Relaxed surfaces of TiSn2 (Fddd)

Miller indices refer to the conventional cell with roughly a = 9.3 Å, b = 5.5 Å, c = 9.6 Å. A slab's termination, or an adsorbate's site, needn't be the most stable one. Unless it was free, the lattice is the bulk crystal's, which may come from another functional.

A (311) slab (12 Sn and 6 Ti atoms), relaxed in RPBE:
18
Lattice="5.6397 0 0 -1.3484 8.7659 0 0 0 20.8533" pbc="T T F"
Sn 4.399 5.181 7.274
Sn 2.746 2.516 7.492
Sn 3.027 8.716 7.65
Ti 0.217 8.195 7.913
Sn 1.585 5.672 8.156
Ti -0.023 2.758 8.271
Sn 4.211 7.047 10.089
Sn 1.439 1.255 10.17
Ti 2.924 4.093 10.255
Ti 1.408 7.502 10.599
Sn 4.242 1.575 10.683
Sn 0.121 4.548 10.764
Ti 0.064 0.071 12.582
Sn 2.747 5.923 12.697
Ti 4.115 3.4 12.94
Sn 1.305 2.879 13.204
Sn 2.935 0.313 13.361
Sn -0.067 6.414 13.579

A (311) slab with H added as an adsorbate (1 H, 12 Sn and 6 Ti atoms), relaxed in RPBE with the first 9 atoms held:
19
Lattice="5.6397 0 0 -1.3484 8.7659 0 0 0 20.8533" pbc="T T F"
Sn 4.399 5.181 6.024
Sn 2.746 2.516 6.242
Sn 3.027 8.716 6.4
Ti 0.217 8.195 6.663
Sn 1.585 5.672 6.906
Ti -0.023 2.758 7.021
Sn 4.211 7.047 8.839
Sn 1.439 1.255 8.92
Ti 2.924 4.093 9.005
Ti 1.423 7.481 9.296
Sn 4.235 1.591 9.472
Sn 0.133 4.557 9.523
Sn 2.772 5.937 11.436
Ti 5.561 0.209 11.513
Ti 4.362 3.304 11.804
Sn 1.551 2.932 11.884
Sn 2.763 0.103 12.173
Sn -0.118 6.255 12.474
H 4.872 1.623 12.567

A (311) slab with H added as an adsorbate (1 H, 12 Sn and 6 Ti atoms), relaxed in RPBE with the first 9 atoms held:
19
Lattice="5.6397 0 0 -1.3484 8.7659 0 0 0 20.8533" pbc="T T F"
Sn 4.399 5.181 6.024
Sn 2.746 2.516 6.242
Sn 3.027 8.716 6.4
Ti 0.217 8.195 6.663
Sn 1.585 5.672 6.906
Ti -0.023 2.758 7.021
Sn 4.211 7.047 8.839
Sn 1.439 1.255 8.92
Ti 2.924 4.093 9.005
Ti 1.424 7.481 9.349
Sn 4.222 1.617 9.556
Sn 0.108 4.519 9.589
Ti 0.052 0.017 11.327
Sn 2.644 5.831 11.491
Sn 1.301 2.753 11.936
Ti 4.149 3.422 11.926
Sn 2.933 0.158 12.151
Sn -0.169 6.348 12.393
H -0.27 3.679 13.243
